Relaxed structures from a DFT study of an adlayer of CHC on Mo(111)

They can include metastable forms and reference structures, such as a clean host or a free molecule. Learned potentials proposed many of the starting structures, and made any amorphous part.

A slab (C28H14Mo84), relaxed in rev-vdW-DF2 with the first 42 atoms held:
126
Lattice="11.7814 0 0 -5.8907 10.203 0 0 0 27.5" pbc="T T F"
Mo 9.257 0.486 6
Mo 1.683 1.943 6
Mo 5.891 3.401 6
Mo -1.683 4.859 6
Mo 2.525 6.316 6
Mo 6.732 7.774 6
Mo -0.841 9.231 6
Mo 6.732 0.972 6.909
Mo -0.841 2.429 6.909
Mo 3.366 3.887 6.909
Mo 7.574 5.344 6.909
Mo 0 6.802 6.909
Mo 4.208 8.26 6.909
Mo -3.366 9.717 6.909
Mo 0 0 7.818
Mo 4.208 1.458 7.818
Mo 8.415 2.915 7.818
Mo 0.842 4.373 7.818
Mo 5.049 5.83 7.818
Mo -2.525 7.288 7.818
Mo 1.683 8.745 7.818
Mo 9.257 0.486 8.727
Mo 1.683 1.943 8.727
Mo 5.891 3.401 8.727
Mo -1.683 4.859 8.727
Mo 2.525 6.316 8.727
Mo 6.732 7.774 8.727
Mo -0.841 9.231 8.727
Mo 6.732 0.972 9.636
Mo -0.841 2.429 9.636
Mo 3.366 3.887 9.636
Mo 7.574 5.344 9.636
Mo 0 6.802 9.636
Mo 4.208 8.26 9.636
Mo -3.366 9.717 9.636
Mo 0 0 10.545
Mo 4.208 1.458 10.545
Mo 8.415 2.915 10.545
Mo 0.842 4.373 10.545
Mo 5.049 5.83 10.545
Mo -2.525 7.288 10.545
Mo 1.683 8.745 10.545
Mo 9.252 0.497 11.445
Mo 1.671 1.964 11.444
Mo 6.746 7.778 11.443
Mo -0.84 9.226 11.441
Mo 5.909 3.402 11.462
Mo -1.671 4.85 11.49
Mo 2.506 6.299 11.452
Mo -0.003 6.785 12.33
Mo 6.744 0.984 12.396
Mo -0.851 2.426 12.357
Mo 3.365 3.876 12.416
Mo 7.586 5.346 12.383
Mo 4.2 8.25 12.38
Mo -3.349 9.711 12.368
Mo 4.195 1.446 13.247
Mo 5.028 5.834 13.219
Mo 1.664 8.729 13.246
Mo -5.887 10.199 13.213
Mo 8.45 2.939 13.338
Mo -2.508 7.264 13.267
Mo 0.799 4.367 13.363
Mo 9.268 0.441 14.209
Mo 1.656 1.915 14.205
Mo 2.516 6.317 14.236
Mo 6.742 7.836 14.208
Mo -0.793 9.214 14.216
Mo 5.891 3.446 14.259
Mo -1.727 4.849 14.374
Mo 6.671 0.989 15.035
Mo -0.832 2.409 15.044
Mo 7.516 5.437 15.036
Mo -0.02 6.782 14.99
Mo 4.175 8.245 15.042
Mo -3.304 9.717 15.046
Mo 3.365 3.852 15.085
Mo 8.431 2.798 16.102
Mo -5.812 10.187 16.147
C 8.36 0.611 16.211
C 1.858 1.087 16.199
Mo 0.879 4.332 16.171
Mo 5.005 5.839 16.203
Mo -2.302 7.363 16.163
C 5.898 8.027 16.199
Mo 4.243 1.562 16.273
C 5.149 3.687 16.276
C -2.596 5.184 16.34
C 2.957 6.936 16.266
Mo 1.691 8.628 16.346
C -1.655 9.371 16.254
C 3.551 9.912 16.348
C 2.235 2.452 16.417
C 6.916 7.061 16.399
C -0.362 9.923 16.381
C 6.118 2.664 16.485
C 2.844 5.531 16.489
C -0.574 3.268 16.98
C 0.243 5.963 16.972
C 8.274 4.559 17.14
C 0.072 7.28 17.158
C 10.22 2.42 17.266
H 0.192 9.678 17.343
H 4.146 10.004 17.301
H 1.821 2.873 17.395
H 7.461 7.173 17.364
H 6.693 2.678 17.459
H 2.466 5.216 17.505
H -0.416 7.749 18.021
H 10.185 1.729 18.116
H 7.811 4.918 18.066
C -5.51 10.088 18.187
C 4.218 1.508 18.325
C 5.104 5.805 18.263
C -2.598 7.383 18.259
C 2.091 8.77 18.374
C -5.302 10.057 19.396
C 5.154 5.794 19.49
C -2.763 7.361 19.474
C 4.241 1.468 19.552
C 2.384 8.932 19.554
H -5.111 10.031 20.45
H -2.904 7.352 20.536
H 4.251 1.427 20.623
H 5.198 5.794 20.561
H 2.638 9.058 20.587

A slab (C28H14Mo84), relaxed in rev-vdW-DF2 with the first 42 atoms held:
126
Lattice="11.7814 0 0 -5.8907 10.203 0 0 0 27.5" pbc="T T F"
Mo 9.257 0.486 6
Mo 1.683 1.943 6
Mo 5.891 3.401 6
Mo -1.683 4.859 6
Mo 2.525 6.316 6
Mo 6.732 7.774 6
Mo -0.841 9.231 6
Mo 6.732 0.972 6.909
Mo -0.841 2.429 6.909
Mo 3.366 3.887 6.909
Mo 7.574 5.344 6.909
Mo 0 6.802 6.909
Mo 4.208 8.26 6.909
Mo -3.366 9.717 6.909
Mo 0 0 7.818
Mo 4.208 1.458 7.818
Mo 8.415 2.915 7.818
Mo 0.842 4.373 7.818
Mo 5.049 5.83 7.818
Mo -2.525 7.288 7.818
Mo 1.683 8.745 7.818
Mo 9.257 0.486 8.727
Mo 1.683 1.943 8.727
Mo 5.891 3.401 8.727
Mo -1.683 4.859 8.727
Mo 2.525 6.316 8.727
Mo 6.732 7.774 8.727
Mo -0.841 9.231 8.727
Mo 6.732 0.972 9.636
Mo -0.841 2.429 9.636
Mo 3.366 3.887 9.636
Mo 7.574 5.344 9.636
Mo 0 6.802 9.636
Mo 4.208 8.26 9.636
Mo -3.366 9.717 9.636
Mo 0 0 10.545
Mo 4.208 1.458 10.545
Mo 8.415 2.915 10.545
Mo 0.842 4.373 10.545
Mo 5.049 5.83 10.545
Mo -2.525 7.288 10.545
Mo 1.683 8.745 10.545
Mo 9.248 0.496 11.446
Mo 1.673 1.968 11.446
Mo 6.744 7.781 11.438
Mo -0.835 9.225 11.444
Mo 5.905 3.401 11.459
Mo -1.676 4.842 11.483
Mo 2.506 6.303 11.452
Mo -0.004 6.782 12.344
Mo 6.741 0.97 12.417
Mo -0.855 2.428 12.352
Mo 3.363 3.884 12.417
Mo 7.58 5.341 12.369
Mo 4.203 8.254 12.382
Mo -3.348 9.72 12.361
Mo 0.003 0.009 13.21
Mo 4.199 1.443 13.243
Mo 5.029 5.84 13.224
Mo -2.512 7.26 13.234
Mo 8.431 2.928 13.336
Mo 0.806 4.378 13.346
Mo 1.668 8.723 13.263
Mo 9.279 0.449 14.213
Mo 1.647 1.94 14.213
Mo 2.528 6.318 14.246
Mo 6.763 7.849 14.2
Mo -0.793 9.18 14.239
Mo 5.887 3.421 14.25
Mo -1.739 4.838 14.338
Mo -0.821 2.449 15.036
Mo 7.467 5.432 15.018
Mo -0.032 6.778 15.031
Mo 4.214 8.254 15.043
Mo -3.325 9.743 15.031
Mo 6.665 0.97 15.095
Mo 3.375 3.858 15.093
Mo 8.444 2.811 16.095
Mo 0.856 4.408 16.114
Mo -2.408 7.368 16.062
Mo 0.091 0.015 16.157
C 8.4 0.661 16.225
C 1.872 1.127 16.215
Mo 4.191 1.493 16.247
C 5.928 8.068 16.198
C -1.677 9.357 16.236
C 5.146 3.668 16.28
C -2.643 5.187 16.285
Mo 5.035 5.788 16.273
C 3.077 6.934 16.27
C 3.596 9.961 16.336
C 2.216 2.502 16.438
C 2.848 5.537 16.435
C 6.915 7.076 16.393
Mo 1.759 8.624 16.367
C -0.376 9.866 16.422
C 6.103 2.642 16.485
C -0.557 3.339 16.957
C 0.652 7.127 17.005
C 8.26 4.572 17.129
C 10.256 2.464 17.243
C 0.018 5.992 17.289
H 7.505 7.193 17.336
H 4.195 10.043 17.291
H 1.854 2.907 17.428
H 2.355 5.252 17.416
H 0.119 9.544 17.388
H 6.669 2.67 17.46
H 10.233 1.778 18.098
H 7.808 4.941 18.056
H -0.718 5.821 18.075
C -2.377 7.519 18.162
C -5.49 10.098 18.196
C 4.19 1.489 18.302
C 5.152 5.8 18.323
C 2.126 8.904 18.395
C -2.377 7.677 19.38
C -5.293 10.048 19.406
C 4.241 1.502 19.529
C 5.192 5.84 19.551
C 2.389 9.155 19.566
H -2.355 7.825 20.441
H -5.115 10.005 20.462
H 4.278 1.505 20.599
H 5.223 5.886 20.621
H 2.615 9.363 20.593

A slab (C28H14Mo84), relaxed in rev-vdW-DF2 with the first 42 atoms held:
126
Lattice="11.7814 0 0 -5.8907 10.203 0 0 0 27.5" pbc="T T F"
Mo 9.257 0.486 6
Mo 1.683 1.943 6
Mo 5.891 3.401 6
Mo -1.683 4.859 6
Mo 2.525 6.316 6
Mo 6.732 7.774 6
Mo -0.841 9.231 6
Mo 6.732 0.972 6.909
Mo -0.841 2.429 6.909
Mo 3.366 3.887 6.909
Mo 7.574 5.344 6.909
Mo 0 6.802 6.909
Mo 4.208 8.26 6.909
Mo -3.366 9.717 6.909
Mo 0 0 7.818
Mo 4.208 1.458 7.818
Mo 8.415 2.915 7.818
Mo 0.842 4.373 7.818
Mo 5.049 5.83 7.818
Mo -2.525 7.288 7.818
Mo 1.683 8.745 7.818
Mo 9.257 0.486 8.727
Mo 1.683 1.943 8.727
Mo 5.891 3.401 8.727
Mo -1.683 4.859 8.727
Mo 2.525 6.316 8.727
Mo 6.732 7.774 8.727
Mo -0.841 9.231 8.727
Mo 6.732 0.972 9.636
Mo -0.841 2.429 9.636
Mo 3.366 3.887 9.636
Mo 7.574 5.344 9.636
Mo 0 6.802 9.636
Mo 4.208 8.26 9.636
Mo -3.366 9.717 9.636
Mo 0 0 10.545
Mo 4.208 1.458 10.545
Mo 8.415 2.915 10.545
Mo 0.842 4.373 10.545
Mo 5.049 5.83 10.545
Mo -2.525 7.288 10.545
Mo 1.683 8.745 10.545
Mo 2.52 6.316 11.438
Mo 6.731 7.775 11.386
Mo 9.261 0.508 11.46
Mo 1.702 1.935 11.488
Mo 5.882 3.383 11.464
Mo -1.681 4.85 11.463
Mo -0.857 9.248 11.479
Mo -0.824 2.444 12.336
Mo 3.356 3.868 12.347
Mo 6.709 0.982 12.397
Mo 7.59 5.295 12.408
Mo 0.018 6.805 12.406
Mo 4.192 8.267 12.374
Mo -3.375 9.718 12.395
Mo 5.004 5.802 13.206
Mo -2.51 7.28 13.246
Mo 1.691 8.758 13.242
Mo 0.019 0.047 13.267
Mo 8.429 2.912 13.328
Mo 0.867 4.352 13.27
Mo 4.152 1.442 13.383
Mo 6.658 7.645 13.971
Mo 9.286 0.51 14.195
Mo 2.572 6.328 14.21
Mo 5.853 3.485 14.256
Mo -1.656 4.903 14.271
Mo -0.882 9.196 14.293
Mo 1.69 1.9 14.447
Mo 6.756 0.957 15.011
Mo -0.779 2.494 14.957
Mo 3.355 3.913 15.03
Mo 0.108 6.82 15.05
Mo 7.604 5.443 15.082
Mo 4.317 8.401 15.119
Mo -3.542 9.412 15.11
C 6.324 8.52 15.932
Mo 8.441 2.899 16.026
Mo 4.269 1.418 16.14
C 6.194 2.575 16.237
Mo 4.976 5.861 16.181
C 3.253 6.992 16.171
C 7.269 7.476 16.169
Mo 1.648 8.832 16.224
C 2.008 0.953 16.301
C -1.031 5.498 16.287
C -0.514 8.441 16.339
C 3.701 10.062 16.272
Mo 11.617 0.266 16.37
C 6.502 3.964 16.362
Mo 0.819 4.506 16.402
C 1.886 6.67 16.377
Mo -2.256 7.399 16.45
C -0.244 9.844 16.447
C 8.411 0.648 16.451
C -2.408 5.167 16.465
C -0.366 3.123 16.95
C 3.773 3.11 17
C 2.847 0.161 17.077
C 10.316 2.362 17.099
C 3.565 4.42 17.186
H 6.09 4.451 17.3
H -4.209 7.352 17.266
H 5.303 0.122 17.429
H -2.64 4.623 17.419
H 1.675 6.186 17.375
H 8.245 1.107 17.46
H 10.144 1.685 17.95
H 3.171 4.905 18.084
H -3.178 10.013 18.102
C 5.443 6.308 18.154
C 1.807 8.78 18.282
C -5.841 10.162 18.403
C 0.805 4.732 18.485
C -2.171 7.487 18.494
C 5.812 6.571 19.294
C 1.916 8.775 19.504
C -5.716 10.057 19.621
C 0.783 4.879 19.701
C -2.106 7.541 19.721
H 6.137 6.839 20.279
H 2.018 8.749 20.571
H -5.605 9.969 20.683
H 0.779 5.01 20.764
H -2.039 7.59 20.789

A slab (C28H14Mo84), relaxed in rev-vdW-DF2 with the first 42 atoms held:
126
Lattice="11.7814 0 0 -5.8907 10.203 0 0 0 27.5" pbc="T T F"
Mo 9.257 0.486 6
Mo 1.683 1.943 6
Mo 5.891 3.401 6
Mo -1.683 4.859 6
Mo 2.525 6.316 6
Mo 6.732 7.774 6
Mo -0.841 9.231 6
Mo 6.732 0.972 6.909
Mo -0.841 2.429 6.909
Mo 3.366 3.887 6.909
Mo 7.574 5.344 6.909
Mo 0 6.802 6.909
Mo 4.208 8.26 6.909
Mo -3.366 9.717 6.909
Mo 0 0 7.818
Mo 4.208 1.458 7.818
Mo 8.415 2.915 7.818
Mo 0.842 4.373 7.818
Mo 5.049 5.83 7.818
Mo -2.525 7.288 7.818
Mo 1.683 8.745 7.818
Mo 9.257 0.486 8.727
Mo 1.683 1.943 8.727
Mo 5.891 3.401 8.727
Mo -1.683 4.859 8.727
Mo 2.525 6.316 8.727
Mo 6.732 7.774 8.727
Mo -0.841 9.231 8.727
Mo 6.732 0.972 9.636
Mo -0.841 2.429 9.636
Mo 3.366 3.887 9.636
Mo 7.574 5.344 9.636
Mo 0 6.802 9.636
Mo 4.208 8.26 9.636
Mo -3.366 9.717 9.636
Mo 0 0 10.545
Mo 4.208 1.458 10.545
Mo 8.415 2.915 10.545
Mo 0.842 4.373 10.545
Mo 5.049 5.83 10.545
Mo -2.525 7.288 10.545
Mo 1.683 8.745 10.545
Mo 9.268 0.498 11.447
Mo 2.516 6.314 11.441
Mo 6.735 7.773 11.436
Mo -0.845 9.247 11.447
Mo 1.692 1.955 11.471
Mo 5.879 3.399 11.475
Mo -1.687 4.833 11.463
Mo 3.349 3.889 12.341
Mo -3.375 9.716 12.293
Mo 6.733 0.987 12.391
Mo -0.834 2.432 12.372
Mo 7.572 5.322 12.431
Mo 0.001 6.777 12.398
Mo 4.217 8.261 12.392
Mo 5.016 5.84 13.245
Mo -2.506 7.254 13.215
Mo 1.685 8.742 13.23
Mo 0.024 0.021 13.256
Mo 4.159 1.476 13.32
Mo 8.432 2.893 13.332
Mo 0.839 4.343 13.304
Mo 9.289 0.47 14.214
Mo 2.534 6.318 14.206
Mo 6.738 7.751 14.225
Mo -0.854 9.209 14.212
Mo 1.675 1.943 14.348
Mo 5.798 3.469 14.28
Mo -1.699 4.839 14.296
Mo -3.33 9.587 14.878
Mo 6.702 0.93 15.001
Mo 3.323 3.921 15.028
Mo 7.53 5.368 15.048
Mo -0.776 2.41 15.06
Mo 0.042 6.837 15.06
Mo 4.186 8.299 15.085
Mo 4.204 1.427 16.106
Mo 8.364 2.767 16.066
C 8.41 0.685 16.214
C 2.032 1.036 16.21
C 3.138 6.924 16.224
C 5.939 8.03 16.249
Mo 1.603 8.819 16.242
Mo -5.636 10.097 16.244
C 6.095 2.536 16.254
C -1.15 5.529 16.293
Mo -2.422 7.441 16.308
C -0.64 8.45 16.278
C 6.487 3.901 16.411
Mo 0.601 4.481 16.417
C -2.527 5.207 16.432
Mo 4.896 5.874 16.371
C 1.772 6.62 16.386
C 6.894 6.992 16.38
C -0.309 9.829 16.44
C 3.558 9.933 16.397
C -3.355 10.118 16.927
C 3.705 3.106 16.989
C -0.651 3.164 17.01
C 3.502 4.402 17.247
C 10.058 2.413 17.277
H 7.493 7.074 17.337
H 5.267 0.106 17.427
H 6.13 4.405 17.36
H 8.996 4.744 17.41
H 1.553 6.1 17.366
H 4.117 10.021 17.356
H -3.245 9.942 17.998
H 10.019 1.681 18.092
H 2.992 4.788 18.137
C 0.093 0.059 18.308
C 1.682 8.815 18.298
C 5.183 6.188 18.397
C -2.329 7.476 18.363
C 0.71 4.63 18.501
C 0.042 0.119 19.535
C 1.746 8.82 19.524
C 5.415 6.422 19.579
C -2.276 7.474 19.59
C 0.762 4.726 19.723
H -0.01 0.186 20.603
H 5.614 6.645 20.607
H 1.805 8.805 20.594
H -2.224 7.475 20.661
H 0.826 4.811 20.789

A slab (C32H16Mo84), relaxed in rev-vdW-DF2 with the first 42 atoms held:
132
Lattice="11.7814 0 0 -5.8907 10.203 0 0 0 27.5" pbc="T T F"
Mo 9.257 0.486 6
Mo 1.683 1.943 6
Mo 5.891 3.401 6
Mo -1.683 4.859 6
Mo 2.525 6.316 6
Mo 6.732 7.774 6
Mo -0.841 9.231 6
Mo 6.732 0.972 6.909
Mo -0.841 2.429 6.909
Mo 3.366 3.887 6.909
Mo 7.574 5.344 6.909
Mo 0 6.802 6.909
Mo 4.208 8.26 6.909
Mo -3.366 9.717 6.909
Mo 0 0 7.818
Mo 4.208 1.458 7.818
Mo 8.415 2.915 7.818
Mo 0.842 4.373 7.818
Mo 5.049 5.83 7.818
Mo -2.525 7.288 7.818
Mo 1.683 8.745 7.818
Mo 9.257 0.486 8.727
Mo 1.683 1.943 8.727
Mo 5.891 3.401 8.727
Mo -1.683 4.859 8.727
Mo 2.525 6.316 8.727
Mo 6.732 7.774 8.727
Mo -0.841 9.231 8.727
Mo 6.732 0.972 9.636
Mo -0.841 2.429 9.636
Mo 3.366 3.887 9.636
Mo 7.574 5.344 9.636
Mo 0 6.802 9.636
Mo 4.208 8.26 9.636
Mo -3.366 9.717 9.636
Mo 0 0 10.545
Mo 4.208 1.458 10.545
Mo 8.415 2.915 10.545
Mo 0.842 4.373 10.545
Mo 5.049 5.83 10.545
Mo -2.525 7.288 10.545
Mo 1.683 8.745 10.545
Mo 9.246 0.491 11.382
Mo 1.687 1.949 11.43
Mo 2.527 6.322 11.449
Mo 5.896 3.426 11.462
Mo -1.706 4.85 11.456
Mo 6.741 7.756 11.468
Mo -0.839 9.232 11.465
Mo 4.234 8.207 12.327
Mo 6.725 0.992 12.368
Mo -0.848 2.425 12.353
Mo 3.344 3.897 12.398
Mo 7.579 5.342 12.416
Mo -0.01 6.809 12.385
Mo -3.346 9.718 12.405
Mo 0.811 4.359 13.239
Mo -5.866 10.196 13.185
Mo 4.209 1.473 13.268
Mo 5.063 5.876 13.321
Mo -2.558 7.286 13.303
Mo 1.681 8.74 13.303
Mo 8.44 2.87 13.387
Mo 9.259 0.338 13.957
Mo 1.599 1.972 14.238
Mo 5.799 3.431 14.174
Mo -1.653 4.833 14.238
Mo 2.506 6.324 14.201
Mo -0.77 9.337 14.222
Mo 6.758 7.8 14.36
Mo -0.135 6.825 14.995
Mo 4.181 8.366 15.042
Mo -0.954 2.351 15.122
Mo 3.361 3.863 15.052
Mo -3.256 9.801 15.09
Mo 6.811 1.224 15.182
Mo 7.502 5.294 15.176
C 8.832 1.697 15.476
Mo 11.74 0.069 15.967
C 9.704 0.604 16.088
C 6.533 3.357 16.131
C 2.178 2.628 16.247
C -2.503 4.993 16.242
Mo 4.814 6.039 16.163
C 1.515 6.304 16.186
Mo 1.611 8.482 16.25
C -1.52 9.58 16.239
C -1.204 5.544 16.335
C 2.655 5.473 16.328
C -4.572 8.617 16.285
C 1.974 1.242 16.359
Mo 0.803 4.225 16.363
Mo -2.669 7.231 16.368
C -0.739 8.421 16.406
Mo 4.236 1.454 16.467
C 5.147 3.533 16.515
Mo 8.555 3.235 16.831
C 6.856 6.15 16.932
C 6.948 0.016 17.007
C 3.742 7.844 16.966
H 9.325 0.393 17.099
C -0.849 2.949 17.124
H 1.353 0.97 17.269
H -0.666 5.303 17.311
H 3.21 5.612 17.331
C -3.641 8.77 17.261
C 6.154 1.012 17.394
H -0.143 8.339 17.39
H 4.955 4.038 17.492
C 6.009 6.345 17.892
C 2.896 8.137 17.916
C 5.561 9.991 18.032
H 6.377 1.681 18.237
C -1.618 2.927 18.189
H -3.584 9.373 18.166
C 1.24 4.329 18.381
C -2.195 6.957 18.372
C 3.769 1.482 18.479
C 7.654 3.409 18.702
H 5.904 6.714 18.906
H 2.819 8.167 19
H -1.498 2.935 19.269
C 5.439 9.98 19.254
C -1.863 6.742 19.534
C 1.563 4.496 19.554
C 3.405 1.467 19.652
C 7.094 3.539 19.788
H 5.331 9.977 20.321
H -1.585 6.536 20.548
H 1.829 4.617 20.585
H 3.069 1.458 20.67
H 6.584 3.659 20.723

A slab (C32H16Mo84), relaxed in rev-vdW-DF2 with the first 42 atoms held:
132
Lattice="11.7814 0 0 -5.8907 10.203 0 0 0 27.5" pbc="T T F"
Mo 9.257 0.486 6
Mo 1.683 1.943 6
Mo 5.891 3.401 6
Mo -1.683 4.859 6
Mo 2.525 6.316 6
Mo 6.732 7.774 6
Mo -0.841 9.231 6
Mo 6.732 0.972 6.909
Mo -0.841 2.429 6.909
Mo 3.366 3.887 6.909
Mo 7.574 5.344 6.909
Mo 0 6.802 6.909
Mo 4.208 8.26 6.909
Mo -3.366 9.717 6.909
Mo 0 0 7.818
Mo 4.208 1.458 7.818
Mo 8.415 2.915 7.818
Mo 0.842 4.373 7.818
Mo 5.049 5.83 7.818
Mo -2.525 7.288 7.818
Mo 1.683 8.745 7.818
Mo 9.257 0.486 8.727
Mo 1.683 1.943 8.727
Mo 5.891 3.401 8.727
Mo -1.683 4.859 8.727
Mo 2.525 6.316 8.727
Mo 6.732 7.774 8.727
Mo -0.841 9.231 8.727
Mo 6.732 0.972 9.636
Mo -0.841 2.429 9.636
Mo 3.366 3.887 9.636
Mo 7.574 5.344 9.636
Mo 0 6.802 9.636
Mo 4.208 8.26 9.636
Mo -3.366 9.717 9.636
Mo 0 0 10.545
Mo 4.208 1.458 10.545
Mo 8.415 2.915 10.545
Mo 0.842 4.373 10.545
Mo 5.049 5.83 10.545
Mo -2.525 7.288 10.545
Mo 1.683 8.745 10.545
Mo 9.251 0.49 11.441
Mo 1.681 1.935 11.444
Mo -1.686 4.855 11.44
Mo -0.842 9.214 11.415
Mo 5.889 3.414 11.453
Mo 2.532 6.33 11.465
Mo 6.727 7.776 11.472
Mo -0.839 2.431 12.311
Mo 6.73 0.96 12.397
Mo 3.364 3.898 12.388
Mo 7.563 5.354 12.366
Mo 0.008 6.75 12.403
Mo 4.219 8.277 12.379
Mo -3.359 9.71 12.41
Mo 4.2 1.461 13.208
Mo 0.005 0.011 13.263
Mo 8.401 2.924 13.251
Mo 0.835 4.358 13.255
Mo 5.039 5.865 13.29
Mo -2.572 7.253 13.289
Mo 1.729 8.744 13.318
Mo -0.786 9.094 14.056
Mo 9.252 0.549 14.183
Mo 1.667 1.944 14.239
Mo 5.865 3.387 14.215
Mo -1.666 4.803 14.227
Mo 2.521 6.353 14.252
Mo 6.733 7.862 14.359
Mo -0.884 2.438 14.988
Mo 3.316 3.861 15.001
Mo 7.487 5.345 15.039
Mo 6.539 0.874 15.138
Mo -0.093 6.769 15.121
Mo 4.194 8.332 15.068
Mo -3.104 9.781 15.148
C -0.971 9.901 15.982
Mo 4.94 5.899 16.128
Mo -0.002 0.229 16.191
C 8.243 0.642 16.165
C 6.051 2.608 16.211
C -2.629 4.795 16.182
C -4.585 8.696 16.245
C 1.879 1.147 16.255
Mo 8.248 2.867 16.251
C 1.598 6.381 16.26
C -0.568 8.564 16.346
C 3.456 9.979 16.286
Mo 4.127 1.637 16.373
C 2.193 2.539 16.407
C 5.029 3.606 16.4
Mo 0.745 4.217 16.357
C -1.349 5.395 16.39
C 2.618 5.386 16.366
Mo -2.784 7.085 16.367
Mo 1.772 8.457 16.579
C 6.992 6.201 16.884
C 10.038 2.594 16.956
C 3.999 7.575 16.998
C -0.429 2.454 17.185
C -3.56 8.775 17.161
H 4.093 10.199 17.208
H -1.103 8.169 17.263
H 1.931 3.029 17.415
H 5.146 4.155 17.381
H -0.87 5.103 17.377
H 3.164 5.42 17.352
C 6.102 6.32 17.83
C 3.229 7.881 18.015
H 0.058 2.108 18.104
H -3.49 9.325 18.098
C 7.604 3.124 18.201
C 5.874 9.953 18.254
C 4.035 1.486 18.415
C 0.907 4.674 18.397
C -2.47 6.79 18.398
C 0.997 8.95 18.41
H 6.002 6.728 18.832
H 3.225 7.785 19.097
C 7.176 3.296 19.34
C 0.505 9.227 19.503
C 5.839 9.767 19.466
C 3.818 1.486 19.627
C 1.091 4.975 19.571
C -2.275 6.543 19.583
H 6.821 3.44 20.34
H 0.007 9.505 20.409
H 5.806 9.608 20.526
H 1.223 5.243 20.6
H -2.083 6.301 20.609
H 3.64 1.473 20.684

A slab (C32H16Mo84), relaxed in rev-vdW-DF2 with the first 42 atoms held:
132
Lattice="11.7814 0 0 -5.8907 10.203 0 0 0 27.5" pbc="T T F"
Mo 9.257 0.486 6
Mo 1.683 1.943 6
Mo 5.891 3.401 6
Mo -1.683 4.859 6
Mo 2.525 6.316 6
Mo 6.732 7.774 6
Mo -0.841 9.231 6
Mo 6.732 0.972 6.909
Mo -0.841 2.429 6.909
Mo 3.366 3.887 6.909
Mo 7.574 5.344 6.909
Mo 0 6.802 6.909
Mo 4.208 8.26 6.909
Mo -3.366 9.717 6.909
Mo 0 0 7.818
Mo 4.208 1.458 7.818
Mo 8.415 2.915 7.818
Mo 0.842 4.373 7.818
Mo 5.049 5.83 7.818
Mo -2.525 7.288 7.818
Mo 1.683 8.745 7.818
Mo 9.257 0.486 8.727
Mo 1.683 1.943 8.727
Mo 5.891 3.401 8.727
Mo -1.683 4.859 8.727
Mo 2.525 6.316 8.727
Mo 6.732 7.774 8.727
Mo -0.841 9.231 8.727
Mo 6.732 0.972 9.636
Mo -0.841 2.429 9.636
Mo 3.366 3.887 9.636
Mo 7.574 5.344 9.636
Mo 0 6.802 9.636
Mo 4.208 8.26 9.636
Mo -3.366 9.717 9.636
Mo 0 0 10.545
Mo 4.208 1.458 10.545
Mo 8.415 2.915 10.545
Mo 0.842 4.373 10.545
Mo 5.049 5.83 10.545
Mo -2.525 7.288 10.545
Mo 1.683 8.745 10.545
Mo 9.25 0.508 11.449
Mo 1.691 1.946 11.428
Mo -1.692 4.849 11.434
Mo 6.73 7.768 11.445
Mo -0.833 9.229 11.429
Mo 5.899 3.398 11.473
Mo 2.515 6.321 11.455
Mo 7.561 5.325 12.335
Mo 6.725 0.978 12.387
Mo -0.849 2.431 12.413
Mo 3.373 3.884 12.408
Mo 0.005 6.8 12.354
Mo 4.211 8.252 12.392
Mo -3.338 9.668 12.389
Mo -2.539 7.269 13.227
Mo 5.894 10.192 13.216
Mo 4.233 1.456 13.268
Mo 8.392 2.905 13.31
Mo 0.822 4.407 13.264
Mo 5.043 5.802 13.258
Mo 1.7 8.783 13.259
Mo 1.703 1.855 14.065
Mo 9.27 0.543 14.208
Mo -1.664 4.875 14.171
Mo 2.473 6.34 14.246
Mo -0.824 9.171 14.198
Mo 6.74 7.713 14.278
Mo 5.809 3.384 14.381
Mo 7.557 5.262 14.988
Mo -0.015 6.832 15.043
Mo 4.238 8.315 15.027
Mo -0.672 2.518 15.138
Mo 3.124 3.875 15.095
Mo -3.359 9.81 15.139
Mo 6.729 0.981 15.16
C 1.364 2.702 15.964
Mo 8.472 3.12 16.15
C -1.276 5.58 16.166
C 3.096 7.009 16.22
Mo -2.594 7.314 16.18
C -1.62 9.209 16.186
C 3.64 10.012 16.173
Mo 5.894 10.138 16.156
Mo 4.316 1.299 16.272
C 4.915 3.656 16.268
Mo 5.033 5.851 16.253
C -4.427 8.371 16.269
Mo 1.856 8.664 16.266
C -0.291 9.705 16.34
C -1.335 4.171 16.403
C 2.846 5.617 16.372
C 5.995 7.973 16.393
C 9.966 1.14 16.478
C 1.727 1.383 16.46
Mo 0.787 4.69 16.616
C 6.784 5.312 16.944
C 6.946 1.813 16.985
C 3.999 3.112 17.13
C 0.703 7.052 17.076
C 8.04 5.029 17.222
H 0.184 9.364 17.311
H -1.843 3.81 17.369
H 2.487 5.351 17.435
H 5.723 7.472 17.378
H 2.048 1.324 17.516
H 9.642 1.522 17.471
C 7.418 2.484 17.967
H 3.616 3.484 18.08
H 8.642 5.273 18.102
C 0.534 6.271 18.096
C -2.408 7.503 18.241
C 5.97 10.046 18.222
C 4.292 0.926 18.311
C 4.633 5.79 18.323
C 2.209 9.12 18.256
C 0.763 3.713 18.431
H 7.307 2.84 18.983
H 0.48 6.279 19.179
C 2.424 9.421 19.427
C 6.02 9.839 19.43
C 4.357 0.708 19.517
C 0.828 3.098 19.492
C 4.31 5.792 19.505
C -2.352 7.564 19.466
H 0.901 2.503 20.381
H 2.62 9.691 20.445
H 4.021 5.802 20.537
H -2.303 7.628 20.534
H 6.063 9.65 20.484
H 4.421 0.483 20.562
